Relaxed structures from a DFT study of the reaction O-AlCl2* + H2O → O-AlCl(OH)* + HCl (co-reactant's ligand exchange; following O-H* + AlCl3 → O-AlCl2* + HCl; the grafted Al is bonded to one O and one OH of the surface) on α-cristobalite SiO2(101) with 4.9 single silanols per nm²

They can include metastable forms and reference structures, such as a clean host or a free molecule. Learned potentials proposed many of the starting structures, and made any amorphous part.

A slab (H16O64Si32), relaxed in r2SCAN+rVV10 with the first 40 atoms held:
112
Lattice="12.8567 0 0 -2.0524 12.6918 0 0 0 22.5" pbc="T T F"
H 7.08 2.814 6
H 3.353 5.987 6
H -0.375 9.16 6
H 8.755 12.333 6
H 1.73 0.184 6.474
H 10.859 3.357 6.474
H 7.132 6.53 6.474
H 3.405 9.703 6.474
O 5.86 1.102 7.332
O 2.133 4.275 7.332
O 11.262 7.448 7.332
O 7.535 10.621 7.332
Si 6.589 2.542 7.355
Si 2.862 5.715 7.355
Si -0.866 8.888 7.355
Si 8.264 12.061 7.355
Si 2.254 0.295 7.843
O 9.267 0.518 7.774
Si 11.383 3.467 7.843
O 5.539 3.691 7.774
Si 7.656 6.64 7.843
O 1.812 6.864 7.774
Si 3.929 9.813 7.843
O 10.941 10.037 7.774
O 0 2.816 7.898
O 9.129 5.989 7.898
O 5.402 9.162 7.898
O 1.675 12.335 7.898
Si 5.232 0.017 8.345
O 2.383 1.84 8.29
Si 1.505 3.19 8.345
O 11.512 5.013 8.29
Si 10.634 6.363 8.345
O 7.785 8.186 8.29
Si 6.907 9.536 8.345
O 4.058 11.358 8.29
O 7.806 2.577 8.414
O 4.078 5.75 8.414
O 0.351 8.923 8.414
O 9.481 12.096 8.414
Si 9.105 1.719 8.853
O 10.407 2.675 8.864
Si 5.378 4.892 8.854
O 6.68 5.848 8.863
Si 1.65 8.065 8.854
O 2.952 9.021 8.863
Si 10.78 11.238 8.854
O -0.775 12.194 8.863
O 5.248 0.658 9.824
O 1.52 3.831 9.824
O 10.65 7.005 9.824
O 6.923 10.178 9.823
O 8.915 1.148 10.353
O 5.188 4.321 10.354
O 1.461 7.494 10.354
O 10.59 10.666 10.353
O 0.043 2.188 11.243
O 9.172 5.361 11.242
O 5.445 8.534 11.242
O 1.717 11.707 11.242
Si 4.564 0.427 11.261
Si 0.837 3.601 11.261
Si 9.966 6.773 11.262
Si 6.239 9.947 11.261
O 3.554 1.646 11.584
O -0.173 4.818 11.585
O 8.956 7.991 11.585
O 5.229 11.164 11.584
Si 9.372 1.369 11.893
Si 5.645 4.542 11.893
Si 1.918 7.715 11.893
Si 11.047 10.887 11.893
O 10.843 0.765 12.158
O 7.115 3.937 12.158
O 3.388 7.111 12.159
O -0.339 10.283 12.159
O 9.488 2.937 12.258
O 5.76 6.11 12.258
O 2.033 9.284 12.258
O -1.694 12.456 12.258
O 5.72 0.446 12.393
Si 12.391 1.145 12.384
O 1.993 3.62 12.394
Si 8.663 4.318 12.383
O 11.123 6.793 12.393
Si 4.936 7.491 12.383
O 7.395 9.966 12.393
Si 1.208 10.664 12.383
Si 3.318 2.759 12.741
Si -0.409 5.932 12.741
Si 8.72 9.104 12.741
Si 4.993 12.277 12.74
O 8.312 0.586 12.833
O 4.585 3.76 12.834
O 0.858 6.933 12.834
O 9.987 10.106 12.834
O -0.227 1.827 13.844
O 8.902 5.001 13.844
O 5.176 8.175 13.843
O 1.447 11.348 13.844
H 0.679 1.782 14.18
O 2.968 2.026 14.152
H 9.807 4.955 14.181
O -0.759 5.2 14.153
H 6.082 8.129 14.179
O 8.369 8.372 14.152
H 2.352 11.301 14.181
O 4.644 11.544 14.152
H 3.359 1.162 14.32
H -0.366 4.337 14.322
H 8.76 7.508 14.32
H 5.033 10.679 14.319

A slab (AlCl2H15O64Si32), relaxed in r2SCAN+rVV10 with the first 40 atoms held:
114
Lattice="12.8567 0 0 -2.0524 12.6918 0 0 0 22.5" pbc="T T F"
H 7.08 2.814 6
H 3.353 5.987 6
H -0.375 9.16 6
H 8.755 12.333 6
H 1.73 0.184 6.474
H 10.859 3.357 6.474
H 7.132 6.53 6.474
H 3.405 9.703 6.474
O 5.86 1.102 7.332
O 2.133 4.275 7.332
O 11.262 7.448 7.332
O 7.535 10.621 7.332
Si 6.589 2.542 7.355
Si 2.862 5.715 7.355
Si -0.866 8.888 7.355
Si 8.264 12.061 7.355
Si 2.254 0.295 7.843
O 9.267 0.518 7.774
Si 11.383 3.467 7.843
O 5.539 3.691 7.774
Si 7.656 6.64 7.843
O 1.812 6.864 7.774
Si 3.929 9.813 7.843
O 10.941 10.037 7.774
O 0 2.816 7.898
O 9.129 5.989 7.898
O 5.402 9.162 7.898
O 1.675 12.335 7.898
Si 5.232 0.017 8.345
O 2.383 1.84 8.29
Si 1.505 3.19 8.345
O 11.512 5.013 8.29
Si 10.634 6.363 8.345
O 7.785 8.186 8.29
Si 6.907 9.536 8.345
O 4.058 11.358 8.29
O 7.806 2.577 8.414
O 4.078 5.75 8.414
O 0.351 8.923 8.414
O 9.481 12.096 8.414
Si 1.644 8.062 8.846
Si 9.106 1.719 8.857
O 10.408 2.673 8.866
Si 5.377 4.896 8.86
O 6.683 5.846 8.863
O 2.952 9.014 8.866
Si 10.784 11.237 8.855
O -0.776 12.199 8.86
O 5.228 0.655 9.831
O 1.525 3.839 9.816
O 10.64 7.002 9.825
O 6.977 10.16 9.828
O 1.394 7.453 10.317
O 8.912 1.154 10.366
O 5.183 4.381 10.382
O 10.629 10.661 10.354
O 0.052 2.177 11.218
Si 0.838 3.594 11.249
O 5.495 8.482 11.207
O 1.709 11.694 11.25
Si 4.544 0.414 11.272
O 9.211 5.329 11.256
Si 9.98 6.759 11.273
Si 6.308 9.88 11.258
O 5.267 11.095 11.542
O -0.186 4.797 11.575
O 8.958 7.961 11.617
O 3.575 1.638 11.658
Si 1.892 7.664 11.839
Si 9.388 1.354 11.905
Si 5.636 4.578 11.929
Si 11.085 10.886 11.896
O 3.367 7.027 12.008
O 10.862 0.768 12.157
O 7.109 3.974 12.161
O 2.046 9.229 12.181
O -0.311 10.274 12.197
O -1.663 12.46 12.244
O 9.445 2.909 12.318
Si 4.871 7.5 12.336
O 5.747 0.392 12.377
Si 12.418 1.142 12.374
O 1.993 3.618 12.375
Si 8.661 4.32 12.407
O 5.729 6.133 12.383
O 11.147 6.787 12.389
O 7.414 9.9 12.428
Si 1.252 10.625 12.401
Si 5.024 12.234 12.641
Si -0.405 5.903 12.743
O 8.344 0.504 12.836
Si 3.313 2.781 12.787
O 0.877 6.889 12.829
Si 8.778 9.077 12.789
O 9.997 10.134 12.817
O 4.59 3.77 12.858
O 4.972 8.4 13.7
O -0.199 1.84 13.826
O 1.668 11.231 13.819
O 8.873 5.022 13.859
H 5.005 10.436 14.045
O 4.626 11.344 14.036
O -0.755 5.164 14.148
H 0.699 1.78 14.183
O 2.913 2.14 14.216
H 9.777 5.037 14.203
O 8.653 8.389 14.24
H -0.397 4.282 14.297
H 8.495 7.441 14.288
H 4.464 8.17 14.488
H 3.555 1.631 14.737
Al 2.95 11.336 14.945
Cl 5.022 0.501 15.97
Cl 3.208 9.597 16.132

A slab (AlCl2H15O64Si32), relaxed in r2SCAN+rVV10 with the first 40 atoms held:
114
Lattice="12.8567 0 0 -2.0524 12.6918 0 0 0 22.5" pbc="T T F"
H 7.08 2.814 6
H 3.353 5.987 6
H -0.375 9.16 6
H 8.755 12.333 6
H 1.73 0.184 6.474
H 10.859 3.357 6.474
H 7.132 6.53 6.474
H 3.405 9.703 6.474
O 5.86 1.102 7.332
O 2.133 4.275 7.332
O 11.262 7.448 7.332
O 7.535 10.621 7.332
Si 6.589 2.542 7.355
Si 2.862 5.715 7.355
Si -0.866 8.888 7.355
Si 8.264 12.061 7.355
Si 2.254 0.295 7.843
O 9.267 0.518 7.774
Si 11.383 3.467 7.843
O 5.539 3.691 7.774
Si 7.656 6.64 7.843
O 1.812 6.864 7.774
Si 3.929 9.813 7.843
O 10.941 10.037 7.774
O 0 2.816 7.898
O 9.129 5.989 7.898
O 5.402 9.162 7.898
O 1.675 12.335 7.898
Si 5.232 0.017 8.345
O 2.383 1.84 8.29
Si 1.505 3.19 8.345
O 11.512 5.013 8.29
Si 10.634 6.363 8.345
O 7.785 8.186 8.29
Si 6.907 9.536 8.345
O 4.058 11.358 8.29
O 7.806 2.577 8.414
O 4.078 5.75 8.414
O 0.351 8.923 8.414
O 9.481 12.096 8.414
Si 9.105 1.718 8.857
O 10.407 2.673 8.866
Si 5.378 4.895 8.857
O 6.682 5.848 8.862
Si 1.649 8.063 8.85
O 2.952 9.02 8.863
Si 10.783 11.236 8.857
O -0.777 12.198 8.861
O 5.216 0.66 9.829
O 1.508 3.84 9.816
O 10.642 7.001 9.825
O 6.963 10.192 9.812
O 1.448 7.467 10.335
O 8.91 1.149 10.364
O 5.192 4.362 10.373
O 10.619 10.656 10.356
O 0.033 2.199 11.245
O 5.462 8.512 11.158
Si 6.263 9.916 11.226
Si 4.519 0.45 11.269
Si 0.819 3.617 11.252
O 9.198 5.34 11.262
Si 9.97 6.767 11.269
O 1.659 11.745 11.264
O 5.22 11.121 11.524
O 3.569 1.694 11.638
O -0.197 4.832 11.57
O 8.945 7.975 11.592
Si 9.374 1.351 11.906
Si 5.644 4.583 11.916
Si 1.912 7.716 11.867
Si 11.062 10.883 11.903
O 3.393 7.12 12.114
O 10.846 0.767 12.174
O 7.109 3.97 12.179
O 2.034 9.288 12.184
O -0.334 10.283 12.221
O -1.694 12.458 12.243
O 9.442 2.908 12.306
O 5.768 6.15 12.31
Si 4.93 7.525 12.34
O 5.722 0.424 12.373
Si 12.401 1.148 12.39
O 1.98 3.664 12.371
Si 8.663 4.319 12.411
O 11.128 6.813 12.397
O 7.384 9.95 12.386
Si 1.224 10.672 12.42
Si 4.987 12.25 12.639
Si -0.407 5.942 12.737
Si 8.72 9.097 12.744
O 8.32 0.506 12.832
Si 3.301 2.826 12.779
O 0.869 6.933 12.823
O 9.976 10.109 12.823
O 4.579 3.816 12.856
O 5.151 8.346 13.742
O -0.206 1.823 13.848
O 1.629 11.286 13.836
O 8.912 5.009 13.864
O 4.573 11.357 14.026
O -0.759 5.211 14.147
H 4.923 10.44 14.057
H 0.701 1.782 14.187
O 2.892 2.176 14.199
H 9.818 4.964 14.201
H 5.988 8.189 14.2
O 8.369 8.382 14.161
H -0.33 4.373 14.348
H 8.755 7.519 14.344
H 3.546 1.688 14.73
Al 2.906 11.422 14.973
Cl 5.062 0.657 15.872
Cl 3.141 9.788 16.266

A slab (AlCl2H15O64Si32), relaxed in r2SCAN+rVV10 with the first 40 atoms held:
114
Lattice="12.8567 0 0 -2.0524 12.6918 0 0 0 22.5" pbc="T T F"
H 7.08 2.814 6
H 3.353 5.987 6
H -0.375 9.16 6
H 8.755 12.333 6
H 1.73 0.184 6.474
H 10.859 3.357 6.474
H 7.132 6.53 6.474
H 3.405 9.703 6.474
O 5.86 1.102 7.332
O 2.133 4.275 7.332
O 11.262 7.448 7.332
O 7.535 10.621 7.332
Si 6.589 2.542 7.355
Si 2.862 5.715 7.355
Si -0.866 8.888 7.355
Si 8.264 12.061 7.355
Si 2.254 0.295 7.843
O 9.267 0.518 7.774
Si 11.383 3.467 7.843
O 5.539 3.691 7.774
Si 7.656 6.64 7.843
O 1.812 6.864 7.774
Si 3.929 9.813 7.843
O 10.941 10.037 7.774
O 0 2.816 7.898
O 9.129 5.989 7.898
O 5.402 9.162 7.898
O 1.675 12.335 7.898
Si 5.232 0.017 8.345
O 2.383 1.84 8.29
Si 1.505 3.19 8.345
O 11.512 5.013 8.29
Si 10.634 6.363 8.345
O 7.785 8.186 8.29
Si 6.907 9.536 8.345
O 4.058 11.358 8.29
O 7.806 2.577 8.414
O 4.078 5.75 8.414
O 0.351 8.923 8.414
O 9.481 12.096 8.414
Si 10.775 11.239 8.85
Si 9.105 1.716 8.857
O 10.405 2.675 8.862
Si 5.378 4.894 8.853
O 6.68 5.849 8.866
Si 1.654 8.067 8.855
O 2.955 9.021 8.863
O -0.775 12.188 8.863
O 5.26 0.632 9.838
O 1.521 3.83 9.825
O 10.615 6.999 9.831
O 6.98 10.187 9.803
O 8.917 1.13 10.349
O 10.532 10.67 10.341
O 5.169 4.365 10.367
O 1.504 7.506 10.368
O 0.036 2.201 11.25
O 5.442 8.587 11.219
Si 6.253 10.006 11.213
Si 4.588 0.427 11.29
Si 0.843 3.606 11.269
O 9.191 5.361 11.316
Si 9.966 6.78 11.293
O 1.639 11.768 11.266
O 5.236 11.224 11.435
O 3.642 1.7 11.595
O -0.148 4.838 11.596
O 8.943 7.99 11.634
Si 9.363 1.342 11.895
Si 5.643 4.569 11.902
Si 1.91 7.768 11.916
Si 11.024 10.892 11.866
O 7.1 3.946 12.137
O -0.377 10.234 12.057
O 10.844 0.751 12.15
O 9.463 2.911 12.25
O -1.68 12.457 12.23
O 5.767 6.155 12.274
O 3.401 7.211 12.253
Si 4.957 7.531 12.328
O 2.013 9.34 12.259
O 5.721 0.359 12.442
Si 12.39 1.14 12.378
O 2.001 3.613 12.398
Si 8.651 4.294 12.421
O 11.152 6.822 12.389
O 7.387 10.006 12.358
Si 1.137 10.694 12.371
Si 8.708 9.143 12.743
Si 5.019 12.195 12.731
O 8.311 0.547 12.831
Si 3.343 2.784 12.759
Si -0.393 5.95 12.753
O 0.871 6.961 12.846
O 9.971 10.142 12.844
O 4.572 3.837 12.863
O -0.229 1.804 13.845
O 5.387 8.27 13.812
O 1.302 11.394 13.826
O 8.792 4.894 13.913
H 6.329 8.074 14.038
O 4.876 11.251 14.008
O 8.351 8.376 14.135
H 0.673 1.752 14.191
O 3.011 2.033 14.161
O -0.726 5.23 14.168
H 3.415 1.171 14.317
H -0.389 4.342 14.323
H 9.67 5.102 14.25
H 1.709 10.853 14.52
H 8.235 8.893 14.944
Al 4.877 9.786 14.879
Cl 2.95 9.236 15.579
Cl 6.424 9.684 16.33

A slab (AlCl2H15O64Si32), relaxed in r2SCAN+rVV10 with the first 40 atoms held:
114
Lattice="12.8567 0 0 -2.0524 12.6918 0 0 0 22.5" pbc="T T F"
H 7.08 2.814 6
H 3.353 5.987 6
H -0.375 9.16 6
H 8.755 12.333 6
H 1.73 0.184 6.474
H 10.859 3.357 6.474
H 7.132 6.53 6.474
H 3.405 9.703 6.474
O 5.86 1.102 7.332
O 2.133 4.275 7.332
O 11.262 7.448 7.332
O 7.535 10.621 7.332
Si 6.589 2.542 7.355
Si 2.862 5.715 7.355
Si -0.866 8.888 7.355
Si 8.264 12.061 7.355
Si 2.254 0.294 7.843
O 9.266 0.518 7.774
Si 11.383 3.467 7.843
O 5.539 3.691 7.774
Si 7.656 6.64 7.843
O 1.812 6.864 7.774
Si 3.929 9.813 7.843
O 10.942 10.037 7.774
O 0 2.816 7.898
O 9.129 5.989 7.898
O 5.402 9.162 7.898
O 1.675 12.335 7.898
Si 5.232 0.017 8.345
O 2.383 1.84 8.29
Si 1.505 3.19 8.345
O 11.512 5.013 8.29
Si 10.634 6.363 8.345
O 7.785 8.186 8.29
Si 6.907 9.536 8.345
O 4.058 11.358 8.29
O 7.806 2.577 8.414
O 4.078 5.75 8.414
O 0.351 8.923 8.414
O 9.48 12.096 8.414
Si 1.645 8.063 8.846
Si 9.106 1.719 8.857
O 10.408 2.673 8.866
Si 5.377 4.896 8.86
O 6.682 5.847 8.863
O 2.953 9.014 8.866
Si 10.784 11.238 8.854
O -0.776 12.199 8.86
O 5.231 0.658 9.83
O 1.524 3.841 9.816
O 10.637 7.004 9.824
O 6.974 10.16 9.829
O 1.398 7.455 10.319
O 8.916 1.15 10.364
O 5.182 4.376 10.379
O 10.63 10.658 10.352
O 0.051 2.184 11.222
O 5.501 8.48 11.213
O 1.717 11.692 11.245
Si 4.548 0.414 11.271
Si 0.839 3.598 11.251
O 9.213 5.335 11.264
Si 9.982 6.765 11.276
Si 6.31 9.88 11.261
O -0.18 4.803 11.582
O 8.96 7.967 11.621
O 5.269 11.094 11.551
O 3.574 1.634 11.657
Si 1.899 7.665 11.839
Si 9.396 1.354 11.902
Si 5.641 4.57 11.924
Si 11.093 10.889 11.892
O 3.373 7.025 12.008
O 10.868 0.763 12.156
O 7.114 3.962 12.15
O 2.055 9.23 12.183
O -0.304 10.273 12.191
O -1.652 12.463 12.232
O 9.456 2.91 12.307
Si 4.878 7.492 12.338
O 5.75 0.394 12.377
Si 12.423 1.142 12.374
O 2 3.62 12.373
Si 8.663 4.315 12.406
O 5.736 6.125 12.375
O 11.154 6.796 12.386
O 7.418 9.903 12.43
Si 1.259 10.625 12.397
Si 5.029 12.24 12.642
Si -0.402 5.912 12.746
O 8.349 0.509 12.834
Si 3.316 2.779 12.785
O 0.883 6.895 12.832
Si 8.786 9.087 12.791
O 10.004 10.144 12.817
O 4.597 3.763 12.856
O 4.988 8.375 13.71
O -0.193 1.828 13.829
O 1.671 11.236 13.815
O 8.86 5.003 13.865
O 4.632 11.364 14.048
H 5.038 10.472 14.086
H 0.707 1.774 14.181
O 2.914 2.14 14.214
H 9.764 5.049 14.206
O -0.759 5.184 14.154
O 8.685 8.41 14.249
H -0.383 4.314 14.327
H 8.419 7.488 14.314
H 4.452 8.161 14.484
H 3.553 1.63 14.737
Al 2.948 11.341 14.946
Cl 5.002 0.498 15.985
Cl 3.215 9.596 16.123

A slab (AlCl2H17O65Si32), relaxed in r2SCAN+rVV10 with the first 40 atoms held:
117
Lattice="12.8567 0 0 -2.0524 12.6918 0 0 0 25" pbc="T T F"
H 7.08 2.814 6
H 3.353 5.987 6
H -0.375 9.16 6
H 8.755 12.333 6
H 1.73 0.184 6.474
H 10.859 3.357 6.474
H 7.132 6.53 6.474
H 3.405 9.703 6.474
O 5.86 1.102 7.332
O 2.133 4.275 7.332
O 11.262 7.448 7.332
O 7.535 10.621 7.332
Si 6.589 2.542 7.355
Si 2.862 5.715 7.355
Si -0.866 8.888 7.355
Si 8.264 12.061 7.355
Si 2.254 0.294 7.843
O 9.266 0.518 7.774
Si 11.383 3.467 7.843
O 5.539 3.691 7.774
Si 7.656 6.64 7.843
O 1.812 6.864 7.774
Si 3.929 9.813 7.843
O 10.942 10.037 7.774
O 0 2.816 7.898
O 9.129 5.989 7.898
O 5.402 9.162 7.898
O 1.675 12.335 7.898
Si 5.232 0.017 8.345
O 2.383 1.84 8.29
Si 1.505 3.19 8.345
O 11.512 5.013 8.29
Si 10.634 6.363 8.345
O 7.785 8.186 8.29
Si 6.907 9.536 8.345
O 4.058 11.358 8.29
O 7.806 2.577 8.414
O 4.078 5.75 8.414
O 0.351 8.923 8.414
O 9.48 12.096 8.414
Si 1.646 8.062 8.845
Si 9.107 1.72 8.854
O 10.408 2.675 8.864
Si 5.377 4.892 8.855
O 6.679 5.849 8.863
O 2.953 9.015 8.866
Si 10.786 11.238 8.856
O -0.776 12.2 8.861
O 5.238 0.671 9.823
O 1.53 3.848 9.813
O 10.633 7.015 9.823
O 6.922 10.163 9.83
O 1.405 7.453 10.319
O 8.931 1.152 10.361
O 5.191 4.318 10.354
O 10.651 10.657 10.359
O 0.086 2.176 11.222
O 1.768 11.685 11.239
Si 4.57 0.424 11.269
Si 0.861 3.598 11.252
O 9.21 5.346 11.251
Si 9.992 6.765 11.279
O 5.506 8.516 11.319
Si 6.285 9.929 11.288
O -0.17 4.794 11.587
O 5.261 11.143 11.611
O 3.565 1.623 11.651
O 8.972 7.961 11.665
Si 1.928 7.651 11.834
Si 9.43 1.368 11.89
Si 5.673 4.526 11.888
Si -1.716 10.885 11.892
O 3.398 7.002 11.996
O 10.897 0.758 12.14
O 7.146 3.91 12.119
O 2.097 9.213 12.186
O -0.252 10.281 12.192
O -1.624 12.457 12.242
O 9.524 2.929 12.278
O 5.795 6.09 12.269
O 5.764 0.448 12.377
Si 12.449 1.137 12.371
O 2.024 3.632 12.37
Si 8.684 4.305 12.384
O 11.166 6.788 12.388
Si 4.907 7.432 12.373
O 7.472 10.007 12.383
Si 1.319 10.62 12.394
Si -0.382 5.908 12.746
Si 5.042 12.304 12.704
O 8.38 0.565 12.842
Si 3.334 2.775 12.779
O 4.628 3.743 12.842
O 0.902 6.891 12.827
Si 8.79 9.138 12.761
O 10.068 10.116 12.829
O -0.174 1.823 13.828
O 8.875 4.994 13.847
O 1.754 11.228 13.805
O 5.053 8.056 13.861
H 0.728 1.775 14.179
O 2.926 2.148 14.211
H 9.773 4.98 14.205
O -0.735 5.187 14.16
O 8.477 8.539 14.245
O 4.698 11.565 14.155
H -0.347 4.323 14.334
H 8.49 7.583 14.363
H 4.282 8.277 14.399
H 5.494 10.981 14.642
H 3.551 1.634 14.747
H 6.955 9.64 14.891
Al 3.027 11.397 14.936
O 6.396 10.279 15.375
H 5.841 9.745 15.961
Cl 4.838 0.452 16.124
Cl 3.307 9.607 16.098

A slab (AlCl2H17O65Si32), relaxed in r2SCAN+rVV10 with the first 40 atoms held:
117
Lattice="12.8567 0 0 -2.0524 12.6918 0 0 0 25" pbc="T T F"
H 7.08 2.814 6
H 3.353 5.987 6
H -0.375 9.16 6
H 8.755 12.333 6
H 1.73 0.184 6.474
H 10.859 3.357 6.474
H 7.132 6.53 6.474
H 3.405 9.703 6.474
O 5.86 1.102 7.332
O 2.133 4.275 7.332
O 11.262 7.448 7.332
O 7.535 10.621 7.332
Si 6.589 2.542 7.355
Si 2.862 5.715 7.355
Si -0.866 8.888 7.355
Si 8.264 12.061 7.355
Si 2.254 0.294 7.843
O 9.266 0.518 7.774
Si 11.383 3.467 7.843
O 5.539 3.691 7.774
Si 7.656 6.64 7.843
O 1.812 6.864 7.774
Si 3.929 9.813 7.843
O 10.942 10.037 7.774
O 0 2.816 7.898
O 9.129 5.989 7.898
O 5.402 9.162 7.898
O 1.675 12.335 7.898
Si 5.232 0.017 8.345
O 2.383 1.84 8.29
Si 1.505 3.19 8.345
O 11.512 5.013 8.29
Si 10.634 6.363 8.345
O 7.785 8.186 8.29
Si 6.907 9.536 8.345
O 4.058 11.358 8.29
O 7.806 2.577 8.414
O 4.078 5.75 8.414
O 0.351 8.923 8.414
O 9.48 12.096 8.414
Si 1.646 8.062 8.845
Si 9.107 1.72 8.854
O 10.407 2.676 8.865
Si 5.377 4.892 8.855
O 6.679 5.849 8.863
O 2.953 9.015 8.866
Si 10.786 11.238 8.856
O -0.776 12.201 8.861
O 5.238 0.671 9.823
O 1.53 3.847 9.813
O 10.632 7.015 9.824
O 6.922 10.164 9.829
O 1.406 7.454 10.319
O 8.931 1.152 10.361
O 5.192 4.319 10.354
O 10.65 10.656 10.359
O 0.085 2.178 11.223
O 1.767 11.687 11.24
Si 4.569 0.426 11.269
Si 0.86 3.599 11.253
O 9.21 5.347 11.252
Si 9.991 6.766 11.28
O 5.507 8.516 11.318
Si 6.284 9.93 11.287
O -0.169 4.796 11.586
O 5.26 11.142 11.611
O 3.565 1.625 11.65
O 8.971 7.962 11.664
Si 1.929 7.652 11.834
Si 9.43 1.368 11.89
Si 5.673 4.527 11.889
Si -1.716 10.886 11.892
O 3.398 7.004 11.997
O 10.897 0.758 12.14
O 7.145 3.911 12.121
O 2.097 9.215 12.185
O -0.252 10.282 12.192
O -1.624 12.458 12.24
O 9.524 2.929 12.277
O 5.795 6.091 12.27
O 5.763 0.448 12.377
Si 12.449 1.137 12.372
O 2.023 3.633 12.37
Si 8.684 4.306 12.385
O 11.166 6.79 12.388
Si 4.907 7.433 12.373
O 7.472 10.009 12.382
Si 1.319 10.621 12.394
Si -0.382 5.91 12.746
Si 5.041 12.305 12.704
O 8.379 0.566 12.841
Si 3.333 2.777 12.779
O 4.628 3.745 12.842
O 0.902 6.893 12.828
Si 8.79 9.14 12.761
O 10.068 10.117 12.829
O -0.174 1.821 13.83
O 8.878 4.993 13.848
O 1.754 11.229 13.806
O 5.054 8.061 13.859
H 0.728 1.774 14.179
O 2.926 2.148 14.211
H 9.777 4.981 14.203
O -0.737 5.189 14.159
O 8.478 8.539 14.244
O 4.696 11.567 14.155
H -0.344 4.328 14.338
H 8.488 7.583 14.359
H 4.285 8.278 14.401
H 5.49 10.988 14.641
H 3.551 1.634 14.747
H 6.961 9.645 14.896
Al 3.025 11.398 14.938
O 6.402 10.286 15.377
H 5.855 9.756 15.973
Cl 4.837 0.455 16.123
Cl 3.307 9.61 16.1

A slab (AlClH16O65Si32), relaxed in r2SCAN+rVV10 with the first 40 atoms held:
115
Lattice="12.8567 0 0 -2.0524 12.6918 0 0 0 25" pbc="T T F"
H 7.08 2.814 6
H 3.353 5.987 6
H -0.375 9.16 6
H 8.755 12.333 6
H 1.73 0.184 6.474
H 10.859 3.357 6.474
H 7.132 6.53 6.474
H 3.405 9.703 6.474
O 5.86 1.102 7.332
O 2.133 4.275 7.332
O 11.262 7.448 7.332
O 7.535 10.621 7.332
Si 6.589 2.542 7.355
Si 2.862 5.715 7.355
Si -0.866 8.888 7.355
Si 8.264 12.061 7.355
Si 2.254 0.294 7.843
O 9.266 0.518 7.774
Si 11.383 3.467 7.843
O 5.539 3.691 7.774
Si 7.656 6.64 7.843
O 1.812 6.864 7.774
Si 3.929 9.813 7.843
O 10.942 10.037 7.774
O 0 2.816 7.898
O 9.129 5.989 7.898
O 5.402 9.162 7.898
O 1.675 12.335 7.898
Si 5.232 0.017 8.345
O 2.383 1.84 8.29
Si 1.505 3.19 8.345
O 11.512 5.013 8.29
Si 10.634 6.363 8.345
O 7.785 8.186 8.29
Si 6.907 9.536 8.345
O 4.058 11.358 8.29
O 7.806 2.577 8.414
O 4.078 5.75 8.414
O 0.351 8.923 8.414
O 9.48 12.096 8.414
Si 1.644 8.062 8.845
Si 9.107 1.72 8.855
O 10.408 2.674 8.866
Si 5.377 4.895 8.859
O 6.681 5.848 8.863
O 2.953 9.014 8.866
Si 10.784 11.237 8.854
O -0.776 12.198 8.861
O 5.234 0.67 9.822
O 1.534 3.832 9.822
O 10.645 7.007 9.823
O 6.95 10.156 9.835
O 1.396 7.447 10.315
O 10.621 10.655 10.349
O 8.925 1.152 10.364
O 5.187 4.37 10.377
O 0.066 2.175 11.228
O 1.74 11.685 11.227
Si 4.547 0.419 11.258
Si 0.86 3.587 11.262
O 9.211 5.339 11.25
Si 9.989 6.763 11.272
O 5.499 8.487 11.258
Si 6.31 9.886 11.283
O 3.561 1.628 11.643
O -0.163 4.793 11.587
O 8.97 7.965 11.622
O 5.275 11.099 11.601
Si 1.905 7.658 11.832
Si 9.413 1.365 11.897
Si 5.644 4.556 11.922
Si -1.753 10.877 11.883
O 3.375 7.007 11.998
O 7.123 3.953 12.145
O 10.88 0.765 12.159
O 2.071 9.222 12.167
O -0.29 10.258 12.152
O -1.642 12.45 12.231
O 9.48 2.923 12.296
O 5.754 0.425 12.356
Si 12.439 1.131 12.377
O 2.008 3.603 12.397
Si 8.67 4.318 12.394
O 5.739 6.11 12.379
O 11.157 6.78 12.387
Si 4.875 7.474 12.357
O 7.441 9.915 12.43
Si 1.272 10.616 12.374
Si -0.39 5.905 12.746
Si 5.031 12.28 12.652
O 8.357 0.542 12.837
Si 3.326 2.752 12.802
O 0.887 6.897 12.832
Si 8.799 9.085 12.791
O 10.028 10.129 12.823
O 4.607 3.744 12.853
O -0.173 1.805 13.838
O 4.961 8.325 13.751
O 1.656 11.224 13.795
O 8.871 5.008 13.854
O 4.609 11.503 14.101
H 0.731 1.748 14.182
O 2.974 2.093 14.226
H 9.778 5.047 14.188
O -0.741 5.177 14.157
O 8.675 8.4 14.245
H -0.361 4.307 14.32
H 8.461 7.464 14.289
H 5.036 10.641 14.254
H 4.492 8.024 14.535
H 3.626 1.522 14.705
Al 2.878 11.559 14.938
O 4.733 0.491 15.467
H 5.159 0.847 16.246
Cl 3.248 10.019 16.353
